Relaxed structures: Imm2 SrSi6N8(100) on P42/mnm TiO2(100)

1 cell of SrSi6N8(100) on 3 of TiO2(100), with [001] along [010]; the film is strained by −4.3% and −4.6% in the plane and +3.0% along its normal. The learned potential PET-MAD placed the film on the substrate, for up to three pairs of terminations. DFT then relaxed up to 6 Å on each side of the interface, with the rest of the substrate held and the rest of the film rigid, and the same atoms of each slab alone.

The strained slab of Imm2 SrSi6N8(100) alone (40 N, 30 Si and 5 Sr atoms), relaxed in r2SCAN+rVV10:
75
Lattice="0 4.5875 0 -8.8722 0 0 0 0 34.56" pbc="T T F"
N 0 2.494 6.88
Si -7.571 2.011 7.742
Si -1.3 2.008 7.743
N -6.674 0.635 7.829
N -2.198 0.631 7.829
Si -7.627 4.535 9.082
Si -1.245 4.531 9.083
Sr -4.436 2.089 9.248
N -7.215 2.873 9.201
N -1.657 2.87 9.201
N -7.19 0.542 10.672
N -1.681 0.536 10.673
Si -7.456 2.223 10.836
Si -1.418 2.219 10.836
N -4.435 0.25 10.854
N -0.002 2.601 11.591
Si -5.889 4.505 11.595
Si -2.984 4.497 11.595
N -6.145 2.826 11.757
N -2.731 2.819 11.757
Sr -0.007 0.025 13.225
N -6.103 0.531 13.231
N -2.763 0.525 13.232
Si -5.58 2.173 13.232
Si -3.294 2.156 13.232
N -6.145 2.826 14.713
N -2.727 2.823 14.709
N -8.871 2.591 14.906
Si -5.864 4.503 14.863
Si -3.007 4.501 14.865
N -4.435 0.297 15.604
Si -7.443 2.207 15.649
Si -1.428 2.211 15.649
N -7.159 0.53 15.806
N -1.711 0.534 15.803
Sr -4.443 2.318 17.275
N -7.199 2.819 17.281
N -1.666 2.825 17.281
Si -7.73 4.45 17.282
Si -1.144 4.467 17.282
N -7.163 0.53 18.758
N -1.709 0.532 18.763
Si -7.443 2.208 18.914
Si -1.428 2.209 18.912
N -4.434 0.297 18.955
N -8.871 2.591 19.654
Si -5.864 4.505 19.698
Si -3.007 4.501 19.698
N -6.147 2.828 19.852
N -2.723 2.824 19.855
Sr -0.007 0.025 21.324
N -6.103 0.531 21.33
N -2.763 0.525 21.33
Si -5.58 2.173 21.331
Si -3.294 2.156 21.331
N -6.14 2.824 22.81
N -2.738 2.816 22.812
N -0.001 2.61 22.986
Si -5.885 4.504 22.957
Si -2.986 4.497 22.958
N -4.435 0.252 23.701
Si -7.453 2.221 23.729
Si -1.42 2.218 23.729
N -7.183 0.539 23.89
N -1.689 0.536 23.89
Sr -4.434 2.145 25.264
N -7.2 2.87 25.364
N -1.67 2.868 25.363
Si -7.617 4.534 25.475
Si -1.256 4.532 25.475
N -6.691 0.634 26.75
N -2.182 0.632 26.748
Si -7.572 2.018 26.819
Si -1.295 2.011 26.814
N 0.001 2.527 27.675
